Relaxed surfaces of Co7Pt (Fm-3m)

Miller indices refer to the conventional cell with roughly a = 7.2 Å. A slab's termination, or an adsorbate's site, needn't be the most stable one. Unless it was free, the lattice is the bulk crystal's, which may come from another functional.

A (111) slab (21 Co and 3 Pt atoms, net moment 40.6 μB), relaxed in r2SCAN with the first 8 atoms held:
24
Lattice="5.0781 0 0 -2.539 4.3978 0 0 0 24.5856" pbc="T T F"
Co 0 1.466 11.256
Pt 2.539 1.466 11.256
Co -1.27 3.665 11.256
Co 1.27 3.665 11.256
Co 1.27 0.733 13.329
Co 3.809 0.733 13.329
Co 0 2.932 13.329
Co 2.539 2.932 13.329
Pt 0 2.932 7.053
Co 1.26 0.727 7.239
Co 3.818 0.727 7.239
Co 2.539 2.943 7.239
Co 0 0 9.189
Co -1.264 2.202 9.155
Co 1.264 2.202 9.155
Co 0 4.391 9.155
Pt 0 0 15.41
Co -1.259 2.205 15.44
Co 1.259 2.205 15.44
Co 0 4.386 15.44
Co 0 1.498 17.419
Co 2.539 1.466 17.397
Co -1.242 3.649 17.419
Co 1.242 3.649 17.419

A (100) slab (21 Co and 3 Pt atoms, net moment 41.5 μB), relaxed in r2SCAN with the first 8 atoms held:
24
Lattice="5.0781 0 0 0 5.0781 0 0 0 23.1969" pbc="T T F"
Co 1.27 1.27 10.701
Co 3.809 1.27 10.701
Co 1.27 3.809 10.701
Co 3.809 3.809 10.701
Pt 0 0 12.496
Co 2.539 0 12.496
Co 0 2.539 12.496
Co 2.539 2.539 12.496
Co 1.228 1.228 7.174
Co 3.85 1.228 7.174
Co 1.228 3.85 7.174
Co 3.85 3.85 7.174
Co 0 0 8.916
Co 2.539 0 8.905
Co 0 2.539 8.905
Pt 2.539 2.539 8.872
Co 1.288 1.288 14.29
Co 3.79 1.288 14.29
Co 1.288 3.79 14.29
Co 3.79 3.79 14.29
Co 0 0 15.922
Co 2.539 0 15.996
Co 0 2.539 15.996
Pt 2.539 2.539 16.128

A (311) slab (35 Co and 5 Pt atoms, net moment 69.5 μB), relaxed in r2SCAN with the first 16 atoms held:
40
Lattice="5.0781 0 0 -2.539 8.4211 0 0 0 23.9639" pbc="T T F"
Co 0 0.766 10.358
Co 2.539 0.766 10.358
Co -1.27 4.976 10.358
Co 1.27 4.976 10.358
Pt 0 3.062 11.441
Co 2.539 3.062 11.441
Co -1.27 7.273 11.441
Co 1.27 7.273 11.441
Co 1.27 1.148 12.523
Co 3.809 1.148 12.523
Co 0 5.359 12.523
Co 2.539 5.359 12.523
Co 1.27 3.445 13.606
Co 3.809 3.445 13.606
Pt 0 7.656 13.606
Co 2.539 7.656 13.606
Pt 2.539 2.302 7.1
Co 0 2.268 7.314
Co -1.195 6.414 7.253
Co 1.195 6.414 7.253
Co 1.306 0.384 8.178
Co 3.772 0.384 8.178
Co 0 4.545 8.206
Co 2.539 4.547 8.199
Co 1.298 2.677 9.282
Co 3.781 2.677 9.282
Co 0 6.912 9.303
Pt 2.539 6.909 9.265
Co 0 1.508 14.62
Co -1.302 5.706 14.634
Co 1.302 5.706 14.634
Co 2.539 1.57 14.668
Co 0 3.748 15.7
Co -1.267 8.102 15.775
Co 1.267 8.102 15.775
Pt 2.539 3.882 15.96
Co 0 5.978 16.575
Co 2.539 6.372 16.589
Co 1.222 1.844 16.661
Co 3.856 1.844 16.661

A (221) slab (63 Co and 9 Pt atoms, net moment 123.3 μB), relaxed in r2SCAN with the first 28 atoms held:
72
Lattice="5.0781 0 0 0 15.2343 0 0 0 24.9923" pbc="T T F"
Co 1.27 6.348 10.701
Co 3.809 6.348 10.701
Co 1.27 13.965 10.701
Co 3.809 13.965 10.701
Co 0 0.846 11.299
Pt 2.539 0.846 11.299
Co 0 8.463 11.299
Co 2.539 8.463 11.299
Co 1.27 2.962 11.898
Co 3.809 2.962 11.898
Co 1.27 10.579 11.898
Co 3.809 10.579 11.898
Pt 0 5.078 12.496
Co 2.539 5.078 12.496
Co 0 12.695 12.496
Co 2.539 12.695 12.496
Co 1.27 7.194 13.095
Co 3.809 7.194 13.095
Co 1.27 14.811 13.095
Co 3.809 14.811 13.095
Co 0 1.693 13.693
Co 2.539 1.693 13.693
Co 0 9.31 13.693
Pt 2.539 9.31 13.693
Co 1.27 3.809 14.292
Co 3.809 3.809 14.292
Co 1.27 11.426 14.292
Co 3.809 11.426 14.292
Co 1.288 1.223 7.359
Co 3.79 1.223 7.359
Pt 0 3.397 7.649
Co 0 11.083 7.812
Co 2.539 3.38 7.86
Co 2.539 11.11 7.976
Co 1.289 13.179 8.328
Co 3.789 13.179 8.328
Co 1.27 5.463 8.437
Co 3.808 5.463 8.437
Pt 2.539 7.612 8.863
Co 0 15.18 8.919
Co 2.539 15.18 8.89
Co 0 7.585 9.026
Co 1.261 2.136 9.494
Co 3.817 2.136 9.494
Co 1.25 9.693 9.499
Co 3.828 9.693 9.499
Co 0 4.226 10.08
Co 2.539 4.236 10.121
Pt 0 11.852 10.109
Co 2.539 11.868 10.132
Co 2.539 5.96 14.843
Co 0 5.982 14.895
Pt 0 13.528 14.878
Co 2.539 13.491 14.889
Co 1.271 0.429 15.475
Co 3.807 0.429 15.475
Co 1.256 8.082 15.52
Co 3.822 8.082 15.52
Co 0 10.149 16.015
Co 2.539 10.211 16.048
Co 0 2.52 16.096
Pt 2.539 2.575 16.211
Co 1.247 4.712 16.535
Co 3.831 4.712 16.535
Co 1.287 12.206 16.606
Co 3.791 12.206 16.606
Co 2.539 6.708 17.044
Co 2.539 14.247 17.186
Co 0 14.292 17.222
Pt 0 6.79 17.279
Co 1.247 1.001 17.698
Co 3.831 1.001 17.698

A (211) slab (49 Co and 7 Pt atoms, net moment 96.5 μB), relaxed in r2SCAN with the first 20 atoms held:
56
Lattice="5.0781 0 0 0 12.4387 0 0 0 24.4814" pbc="T T F"
Co 0 4.146 10.775
Co 2.539 4.146 10.775
Pt 0 10.366 10.775
Co 2.539 10.366 10.775
Co 1.27 2.073 11.508
Co 3.809 2.073 11.508
Co 1.27 8.292 11.508
Co 3.809 8.292 11.508
Co 0 0 12.241
Co 2.539 0 12.241
Co 0 6.219 12.241
Pt 2.539 6.219 12.241
Co 1.27 4.146 12.974
Co 3.809 4.146 12.974
Co 1.27 10.366 12.974
Co 3.809 10.366 12.974
Pt 0 2.073 13.707
Co 2.539 2.073 13.707
Co 0 8.292 13.707
Co 2.539 8.292 13.707
Co 1.217 1.869 7.237
Co 3.861 1.869 7.237
Pt 0 6.223 7.836
Co 2.539 6.18 8.033
Co 0 12.38 7.981
Co 2.539 12.352 7.966
Co 1.24 4.15 8.564
Co 3.838 4.15 8.564
Co 1.313 10.347 8.64
Co 3.765 10.347 8.64
Co 0 2.087 9.319
Pt 2.539 2.1 9.305
Co 0 8.279 9.276
Co 2.539 8.274 9.336
Co 1.243 6.233 10.046
Co 3.835 6.233 10.046
Co 1.289 12.424 10.054
Co 3.789 12.424 10.054
Co 1.252 6.247 14.447
Co 3.826 6.247 14.447
Co 1.298 12.413 14.38
Co 3.78 12.413 14.38
Co 2.539 4.186 15.11
Co 0 10.351 15.142
Co 0 4.178 15.172
Pt 2.539 10.371 15.307
Co 1.254 8.259 15.773
Co 3.824 8.259 15.773
Co 1.309 2.147 15.914
Co 3.769 2.147 15.914
Co 0 0.104 16.349
Co 2.539 0.207 16.439
Co 2.539 6.2 16.498
Pt 0 6.238 16.687
Co 1.327 4.132 17.174
Co 3.751 4.132 17.174

A (221) slab (63 Co and 9 Pt atoms, net moment 122.9 μB), relaxed in r2SCAN with the first 32 atoms held:
72
Lattice="5.0781 0 0 0 15.2343 0 0 0 25.5907" pbc="T T F"
Co 1.27 6.348 10.701
Co 3.809 6.348 10.701
Co 1.27 13.965 10.701
Co 3.809 13.965 10.701
Co 0 0.846 11.299
Pt 2.539 0.846 11.299
Co 0 8.463 11.299
Co 2.539 8.463 11.299
Co 1.27 2.962 11.898
Co 3.809 2.962 11.898
Co 1.27 10.579 11.898
Co 3.809 10.579 11.898
Pt 0 5.078 12.496
Co 2.539 5.078 12.496
Co 0 12.695 12.496
Co 2.539 12.695 12.496
Co 1.27 7.194 13.095
Co 3.809 7.194 13.095
Co 1.27 14.811 13.095
Co 3.809 14.811 13.095
Co 0 1.693 13.693
Co 2.539 1.693 13.693
Co 0 9.31 13.693
Pt 2.539 9.31 13.693
Co 1.27 3.809 14.292
Co 3.809 3.809 14.292
Co 1.27 11.426 14.292
Co 3.809 11.426 14.292
Co 0 5.924 14.89
Co 2.539 5.924 14.89
Pt 0 13.542 14.89
Co 2.539 13.542 14.89
Co 1.288 1.27 7.337
Co 3.79 1.27 7.337
Pt 0 3.431 7.643
Co 2.539 3.412 7.856
Co 1.271 5.482 8.433
Co 3.807 5.482 8.433
Co 1.302 13.359 8.452
Co 3.776 13.359 8.452
Co 0 0.056 8.93
Co 2.539 0.058 8.894
Pt 2.539 7.622 8.879
Co 0 7.584 9.044
Co 1.263 2.181 9.499
Co 3.815 2.181 9.499
Co 1.268 9.674 9.639
Co 3.811 9.674 9.639
Pt 0 11.813 9.971
Co 0 4.256 10.077
Co 2.539 4.264 10.123
Co 2.539 11.844 10.096
Co 1.265 0.398 15.511
Co 3.813 0.398 15.511
Co 1.249 8.077 15.517
Co 3.829 8.077 15.517
Co 0 10.178 16.02
Co 2.539 10.23 16.045
Co 0 2.493 16.069
Pt 2.539 2.53 16.064
Co 1.302 12.255 16.603
Co 3.776 12.255 16.603
Co 1.261 4.675 16.704
Co 3.817 4.675 16.704
Co 2.539 6.703 17.061
Co 0 14.382 17.237
Co 2.539 14.364 17.197
Pt 0 6.774 17.273
Co 1.255 1.18 17.8
Co 3.823 1.18 17.8
Co 0 3.254 18.231
Co 2.539 3.276 18.355

A (331) slab (49 Co and 7 Pt atoms, net moment 95.6 μB), relaxed in r2SCAN with the first 20 atoms held:
56
Lattice="5.0781 0 0 2.539 11.0675 0 0 0 25.7529" pbc="T T F"
Co 2.539 4.66 11.229
Pt 5.078 4.66 11.229
Co 3.809 10.194 11.229
Co 6.348 10.194 11.229
Co 2.539 1.165 12.053
Co 5.078 1.165 12.053
Co 3.809 6.699 12.053
Co 6.348 6.699 12.053
Co 1.27 3.204 12.876
Co 3.809 3.204 12.876
Pt 2.539 8.737 12.876
Co 5.078 8.737 12.876
Co 2.539 5.242 13.7
Co 5.078 5.242 13.7
Co 3.809 10.776 13.7
Co 6.348 10.776 13.7
Pt 2.539 1.747 14.524
Co 5.078 1.747 14.524
Co 3.809 7.281 14.524
Co 6.348 7.281 14.524
Co 2.539 0.083 7.245
Co 5.078 0.093 7.372
Pt 2.539 7.564 7.924
Co 1.254 2.107 8.022
Co 3.824 2.107 8.022
Co 5.078 7.619 8.17
Co 3.801 9.588 8.739
Co 6.356 9.588 8.739
Co 2.539 4.084 8.82
Co 5.078 4.05 8.783
Pt 2.539 0.586 9.604
Co 5.078 0.619 9.607
Co 3.792 6.1 9.552
Co 6.365 6.1 9.552
Co 1.264 2.643 10.388
Co 3.814 2.643 10.388
Co 2.539 8.14 10.379
Co 5.078 8.157 10.429
Co 1.271 3.824 15.314
Co 3.807 3.824 15.314
Co 5.078 9.308 15.32
Co 2.539 9.315 15.365
Co 1.263 0.238 16.167
Co 3.815 0.238 16.167
Co 2.539 5.843 16.181
Pt 5.078 5.86 16.308
Co 5.078 2.296 16.94
Co 3.804 7.937 16.877
Co 6.353 7.937 16.877
Co 2.539 2.294 16.981
Co 1.3 4.154 17.635
Co 3.778 4.154 17.635
Co 5.078 9.924 17.673
Pt 2.539 9.891 17.886
Co 1.289 0.938 18.413
Co 3.789 0.938 18.413

A (331) slab (49 Co and 7 Pt atoms, net moment 96 μB), relaxed in r2SCAN with the first 24 atoms held:
56
Lattice="5.0781 0 0 2.539 11.0675 0 0 0 24.9291" pbc="T T F"
Co 2.539 4.66 10.405
Pt 5.078 4.66 10.405
Co 3.809 10.194 10.405
Co 6.348 10.194 10.405
Co 2.539 1.165 11.229
Co 5.078 1.165 11.229
Co 3.809 6.699 11.229
Co 6.348 6.699 11.229
Co 1.27 3.204 12.053
Co 3.809 3.204 12.053
Pt 2.539 8.737 12.053
Co 5.078 8.737 12.053
Co 2.539 5.242 12.876
Co 5.078 5.242 12.876
Co 3.809 10.776 12.876
Co 6.348 10.776 12.876
Pt 2.539 1.747 13.7
Co 5.078 1.747 13.7
Co 3.809 7.281 13.7
Co 6.348 7.281 13.7
Co 1.27 3.786 14.524
Co 3.809 3.786 14.524
Co 2.539 9.32 14.524
Co 5.078 9.32 14.524
Pt 2.539 7.552 7.111
Co 1.246 2.25 7.31
Co 3.832 2.25 7.31
Co 5.078 7.612 7.348
Co 5.078 4.122 7.978
Co 2.539 4.182 7.995
Co 3.789 9.534 8.065
Co 6.367 9.534 8.065
Pt 2.539 0.547 8.632
Co 5.078 0.586 8.753
Co 3.802 6.13 8.755
Co 6.354 6.13 8.755
Co 1.269 2.604 9.586
Co 3.809 2.604 9.586
Co 2.539 8.124 9.57
Co 5.078 8.142 9.631
Co 2.539 5.806 15.317
Pt 5.078 5.824 15.34
Co 1.261 0.262 15.357
Co 3.817 0.262 15.357
Co 2.539 2.392 16.19
Co 5.078 2.389 16.162
Co 3.823 7.898 16.186
Co 6.333 7.898 16.186
Co 5.078 9.927 16.874
Co 1.286 4.316 16.964
Co 3.792 4.316 16.964
Pt 2.539 9.896 17.073
Co 2.539 6.333 17.546
Co 1.291 0.959 17.575
Co 3.787 0.959 17.575
Co 5.078 6.343 17.707

A (110) slab (35 Co and 5 Pt atoms, net moment 68.4 μB), relaxed in r2SCAN with the first 16 atoms held:
40
Lattice="5.0781 0 0 0 7.1815 0 0 0 25.6457" pbc="T T F"
Co 0 0 10.919
Pt 2.539 0 10.919
Co 0 3.591 10.919
Co 2.539 3.591 10.919
Co 1.27 1.795 12.188
Co 3.809 1.795 12.188
Co 1.27 5.386 12.188
Co 3.809 5.386 12.188
Co 0 0 13.458
Co 2.539 0 13.458
Pt 0 3.591 13.458
Co 2.539 3.591 13.458
Co 1.27 1.795 14.727
Co 3.809 1.795 14.727
Co 1.27 5.386 14.727
Co 3.809 5.386 14.727
Co 1.301 1.615 7.314
Co 3.777 1.615 7.314
Co 1.301 5.566 7.314
Co 3.777 5.566 7.314
Pt 0 3.591 8.175
Co 2.539 3.591 8.324
Co 2.539 0 8.424
Co 0 0 8.464
Co 1.266 1.857 9.665
Co 3.813 1.857 9.665
Co 1.266 5.324 9.665
Co 3.813 5.324 9.665
Co 0 0 15.965
Pt 2.539 0 15.973
Co 0 3.591 16.015
Co 2.539 3.591 15.973
Co 1.265 1.818 17.282
Co 3.813 1.818 17.282
Co 1.265 5.363 17.282
Co 3.813 5.363 17.282
Co 0 0 18.287
Co 2.539 3.591 18.307
Co 2.539 0 18.4
Pt 0 3.591 18.545

A (211) slab (49 Co and 7 Pt atoms, net moment 96.6 μB), relaxed in r2SCAN with the first 24 atoms held:
56
Lattice="5.0781 0 0 0 12.4387 0 0 0 23.7485" pbc="T T F"
Co 1.27 4.146 10.042
Co 3.809 4.146 10.042
Co 1.27 10.366 10.042
Co 3.809 10.366 10.042
Co 0 2.073 10.775
Pt 2.539 2.073 10.775
Co 0 8.292 10.775
Co 2.539 8.292 10.775
Co 1.27 0 11.508
Co 3.809 0 11.508
Co 1.27 6.219 11.508
Co 3.809 6.219 11.508
Co 0 4.146 12.241
Co 2.539 4.146 12.241
Pt 0 10.366 12.241
Co 2.539 10.366 12.241
Co 1.27 2.073 12.974
Co 3.809 2.073 12.974
Co 1.27 8.292 12.974
Co 3.809 8.292 12.974
Co 0 0 13.707
Co 2.539 0 13.707
Co 0 6.219 13.707
Pt 2.539 6.219 13.707
Co 1.322 6.038 7.226
Co 3.756 6.038 7.226
Co 1.217 0.025 7.305
Co 3.861 0.025 7.305
Pt 2.539 10.365 7.806
Co 0 4.07 7.955
Co 2.539 4.101 7.958
Co 0 10.397 7.984
Co 1.234 2.047 8.549
Co 3.845 2.047 8.549
Co 1.289 8.288 8.564
Co 3.789 8.288 8.564
Pt 0 6.244 9.305
Co 2.539 6.242 9.317
Co 2.539 12.43 9.312
Co 0 0.001 9.355
Co 1.236 4.124 14.391
Co 3.842 4.124 14.391
Co 1.288 10.361 14.439
Co 3.79 10.361 14.439
Co 2.539 2.015 15.1
Co 0 8.343 15.132
Co 2.539 8.336 15.186
Pt 0 2.097 15.344
Co 1.253 6.305 15.846
Co 3.825 6.305 15.846
Co 1.286 12.391 15.772
Co 3.792 12.391 15.772
Co 2.539 4.095 16.345
Co 0 4.467 16.415
Co 0 10.381 16.476
Pt 2.539 10.367 16.649

A (531) slab (63 Co and 9 Pt atoms, net moment 125.1 μB), relaxed in r2SCAN with the first 28 atoms held:
72
Lattice="8.7955 0 0 -1.4659 8.6725 0 0 0 25.1451" pbc="T T F"
Co 0.733 2.354 10.752
Co 5.131 2.354 10.752
Co 0 6.69 10.752
Co 4.398 6.69 10.752
Pt 2.932 3.469 11.359
Co 7.33 3.469 11.359
Co 2.199 7.805 11.359
Co 6.597 7.805 11.359
Co 1.466 0.248 11.966
Co 5.864 0.248 11.966
Co 0.733 4.584 11.966
Co 5.131 4.584 11.966
Co 3.665 1.363 12.573
Co 8.063 1.363 12.573
Co 2.932 5.699 12.573
Pt 7.33 5.699 12.573
Co 1.466 2.478 13.179
Co 5.864 2.478 13.179
Co 0.733 6.814 13.179
Co 5.131 6.814 13.179
Co 3.665 3.593 13.786
Co 8.063 3.593 13.786
Pt 2.932 7.929 13.786
Co 7.33 7.929 13.786
Co 2.199 0.372 14.393
Co 6.597 0.372 14.393
Co 1.466 4.708 14.393
Co 5.864 4.708 14.393
Co 4.532 0.241 7.344
Co 0.125 0.056 7.457
Pt 5.818 5.452 7.692
Co 6.679 1.154 7.781
Co 2.273 1.259 7.843
Co 1.349 5.264 7.937
Co 0.097 2.291 8.413
Co -0.815 6.463 8.428
Co 3.688 6.536 8.43
Co 4.444 2.291 8.461
Pt 1.393 7.641 8.685
Co 2.216 3.36 8.943
Co 6.617 3.415 8.911
Co 5.779 7.678 8.875
Co 4.39 4.486 9.521
Co 0.764 0.111 9.615
Co 5.104 0.102 9.574
Co -0.046 4.428 9.592
Co 2.194 5.605 10.149
Co 6.552 5.568 10.142
Co 2.913 1.196 10.157
Pt 7.329 1.248 10.152
Pt -0.013 1.506 15.006
Co 4.408 1.529 14.957
Co -0.7 5.807 15.007
Co 3.67 5.796 14.983
Co 5.904 6.927 15.526
Co 2.201 2.642 15.601
Co 6.593 2.627 15.623
Co 1.441 6.896 15.591
Co -0.021 3.748 16.242
Co -0.707 8.039 16.227
Co 3.758 8.018 16.225
Pt 4.385 3.687 16.34
Co 2.992 0.462 16.684
Co 2.169 4.856 16.696
Co 6.596 4.871 16.686
Co 7.289 0.451 16.772
Co 5.152 1.456 17.215
Co 0.925 1.505 17.295
Co 4.385 6.023 17.264
Pt -0.02 5.969 17.481
Co 6.501 7.046 17.751
Co 2.25 7.069 17.774

A (110) slab (35 Co and 5 Pt atoms, net moment 68.7 μB), relaxed in r2SCAN:
40
Lattice="5.0781 0 0 0 7.1815 0 0 0 26.9152" pbc="T T F"
Co 1.278 1.688 7.353
Co 3.8 1.688 7.353
Pt 0 3.669 8.296
Co 2.539 0.018 8.439
Co 0 7.086 8.441
Co 2.539 3.56 8.504
Co 1.248 1.834 9.637
Co 3.83 1.834 9.637
Co 1.284 5.386 9.651
Co 3.794 5.386 9.651
Co 0 0.005 10.914
Pt 2.539 0.019 10.931
Co 0 3.627 10.888
Co 2.539 3.608 10.928
Co 1.268 1.812 12.198
Co 3.81 1.812 12.198
Co 1.266 5.398 12.172
Co 3.812 5.398 12.172
Co 0 0.009 13.458
Co 2.539 0.013 13.458
Pt 0 3.615 13.458
Co 2.539 3.612 13.458
Co 1.268 1.812 14.717
Co 3.81 1.812 14.717
Co 1.266 5.398 14.743
Co 3.812 5.398 14.743
Co 0 0.005 16.001
Pt 2.539 0.019 15.984
Co 0 3.627 16.028
Co 2.539 3.608 15.987
Co 1.248 1.834 17.278
Co 3.83 1.834 17.278
Co 1.284 5.386 17.264
Co 3.794 5.386 17.264
Co 2.539 3.56 18.411
Co 2.539 0.018 18.477
Co 0 7.086 18.475
Pt 0 3.669 18.619
Co 1.278 1.688 19.563
Co 3.8 1.688 19.563

A (531) slab (63 Co and 9 Pt atoms, net moment 125.1 μB), relaxed in r2SCAN with the first 32 atoms held:
72
Lattice="8.7955 0 0 -1.4659 8.6725 0 0 0 24.5381" pbc="T T F"
Co 2.932 1.239 10.145
Pt 7.33 1.239 10.145
Co 2.199 5.575 10.145
Co 6.597 5.575 10.145
Co 0.733 2.354 10.752
Co 5.131 2.354 10.752
Co 0 6.69 10.752
Co 4.398 6.69 10.752
Pt 2.932 3.469 11.359
Co 7.33 3.469 11.359
Co 2.199 7.805 11.359
Co 6.597 7.805 11.359
Co 1.466 0.248 11.966
Co 5.864 0.248 11.966
Co 0.733 4.584 11.966
Co 5.131 4.584 11.966
Co 3.665 1.363 12.573
Co 8.063 1.363 12.573
Co 2.932 5.699 12.573
Pt 7.33 5.699 12.573
Co 1.466 2.478 13.179
Co 5.864 2.478 13.179
Co 0.733 6.814 13.179
Co 5.131 6.814 13.179
Co 3.665 3.593 13.786
Co 8.063 3.593 13.786
Pt 2.932 7.929 13.786
Co 7.33 7.929 13.786
Co 2.199 0.372 14.393
Co 6.597 0.372 14.393
Co 1.466 4.708 14.393
Co 5.864 4.708 14.393
Co 4.56 0.191 7.33
Co 0.146 0.041 7.435
Co -0.643 4.332 7.37
Co 3.619 4.317 7.356
Pt 5.879 5.423 7.663
Co 6.687 1.125 7.763
Co 2.3 1.251 7.801
Co 1.468 5.325 7.863
Co 0.07 2.277 8.341
Co 4.47 2.274 8.386
Co -0.757 6.522 8.401
Co 3.673 6.556 8.366
Pt 1.428 7.675 8.755
Co 2.156 3.341 8.912
Co 6.595 3.367 8.909
Co 5.806 7.654 8.866
Co 0.772 0.113 9.62
Co 5.12 0.088 9.584
Co -0.019 4.445 9.615
Co 4.43 4.491 9.553
Pt -0.01 1.497 15.003
Co 4.411 1.548 14.959
Co -0.698 5.832 15.003
Co 3.667 5.812 14.995
Co 2.209 2.625 15.633
Co 6.602 2.607 15.645
Co 1.484 6.91 15.636
Co 5.93 6.942 15.589
Co -0.002 3.736 16.218
Co -0.702 8.013 16.188
Co 3.711 8.023 16.188
Pt 4.405 3.714 16.349
Co 2.974 0.479 16.633
Co 7.257 0.424 16.723
Co 2.137 4.856 16.662
Co 6.642 4.902 16.671
Co 5.146 1.447 17.198
Co 4.455 6.056 17.207
Co 0.857 1.483 17.29
Pt 0.007 5.952 17.432

A (210) slab (49 Co and 7 Pt atoms, net moment 97.7 μB), relaxed in r2SCAN with the first 24 atoms held:
56
Lattice="7.1815 0 0 -3.5908 8.0292 0 0 0 24.6579" pbc="T T F"
Pt 0 3.212 10.322
Co 3.591 3.212 10.322
Co -1.795 7.226 10.322
Co 1.795 7.226 10.322
Co 0 0.803 11.125
Co 3.591 0.803 11.125
Co -1.795 4.818 11.125
Co 1.795 4.818 11.125
Co 1.795 2.409 11.928
Co 5.386 2.409 11.928
Co 0 6.423 11.928
Pt 3.591 6.423 11.928
Co 1.795 0 12.73
Co 5.386 0 12.73
Co 0 4.015 12.73
Co 3.591 4.015 12.73
Co 0 1.606 13.533
Pt 3.591 1.606 13.533
Co -1.795 5.62 13.533
Co 1.795 5.62 13.533
Co 1.795 3.212 14.336
Co 5.386 3.212 14.336
Co 0 7.226 14.336
Co 3.591 7.226 14.336
Pt 3.591 4.781 7.068
Co 1.564 0.862 7.316
Co 5.617 0.862 7.316
Co 0 4.97 7.447
Co 0 2.479 7.933
Co 3.591 2.464 8.006
Co -1.962 6.448 7.975
Co 1.962 6.448 7.975
Pt 0 7.958 8.457
Co 1.846 4.002 8.708
Co 5.335 4.002 8.708
Co 0 0.005 8.818
Co 1.839 1.606 9.537
Co 5.343 1.606 9.537
Co 3.591 5.568 9.529
Co 0 5.67 9.604
Co 1.741 0.778 15.132
Co 5.44 0.778 15.132
Pt 0 4.798 15.147
Co 3.591 4.845 15.058
Co -1.797 6.426 15.94
Co 1.797 6.426 15.94
Co 0 2.387 15.955
Co 3.591 2.519 15.975
Co 3.591 0.087 16.594
Co 1.83 3.971 16.705
Co 5.351 3.971 16.705
Pt 3.591 7.998 16.855
Co 1.866 1.637 17.321
Co 5.316 1.637 17.321
Co 3.591 5.496 17.265
Co 0 5.855 17.4

A (221) slab (63 Co and 9 Pt atoms, net moment 124.4 μB), relaxed in r2SCAN:
72
Lattice="5.0781 0 0 0 15.2343 0 0 0 24.9923" pbc="T T F"
Co 3.633 2.923 7.448
Co 4.194 10.828 7.389
Pt 0.01 5.019 7.692
Co 0.177 12.851 7.756
Co 2.523 5.089 7.923
Co 2.67 12.74 7.9
Co 3.748 14.933 8.321
Co 3.847 7.13 8.412
Co 1.293 14.923 8.4
Co 1.274 7.145 8.457
Pt 2.547 9.311 8.711
Co 2.492 1.654 8.971
Co 5.068 1.701 8.953
Co 0.018 9.247 8.961
Co 1.189 11.374 9.382
Co 1.274 3.771 9.478
Co 3.85 3.816 9.58
Co 3.753 11.414 9.571
Co 5.065 5.888 10.101
Co 2.5 13.594 10.095
Pt 5.039 13.568 10.102
Co 2.524 5.886 10.157
Co 3.78 8.04 10.637
Co 3.776 0.436 10.698
Co 1.291 8.037 10.689
Co 1.237 0.43 10.754
Co 2.509 10.138 11.211
Co 5.059 2.531 11.342
Co 5.075 10.153 11.269
Pt 2.515 2.548 11.358
Co 1.25 12.25 11.826
Co 1.236 4.643 11.921
Co 3.792 12.276 11.894
Co 3.786 4.645 11.961
Co 2.515 6.771 12.496
Pt 5.053 6.771 12.496
Co 2.517 14.388 12.496
Co 5.051 14.388 12.496
Co 3.786 8.896 13.031
Co 3.792 1.266 13.098
Co 1.236 8.899 13.071
Co 1.25 1.292 13.167
Pt 2.515 10.993 13.634
Co 5.075 3.389 13.723
Co 5.059 11.01 13.65
Co 2.509 3.403 13.781
Co 1.237 13.111 14.239
Co 1.291 5.505 14.303
Co 3.776 13.106 14.295
Co 3.78 5.502 14.355
Co 2.524 7.656 14.835
Co 5.065 7.653 14.891
Co 2.5 15.182 14.898
Pt 5.039 15.208 14.89
Co 3.753 2.128 15.421
Co 3.85 9.726 15.413
Co 1.274 9.77 15.514
Co 1.189 2.167 15.61
Co 0.018 4.294 16.031
Co 5.068 11.841 16.039
Co 2.492 11.887 16.022
Pt 2.547 4.231 16.282
Co 1.274 6.396 16.536
Co 3.847 6.412 16.581
Co 1.293 13.853 16.593
Co 3.748 13.843 16.672
Co 2.67 0.802 17.092
Co 2.523 8.452 17.07
Co 0.177 0.691 17.236
Pt 0.01 8.522 17.301
Co 3.633 10.618 17.544
Co 4.194 2.713 17.603
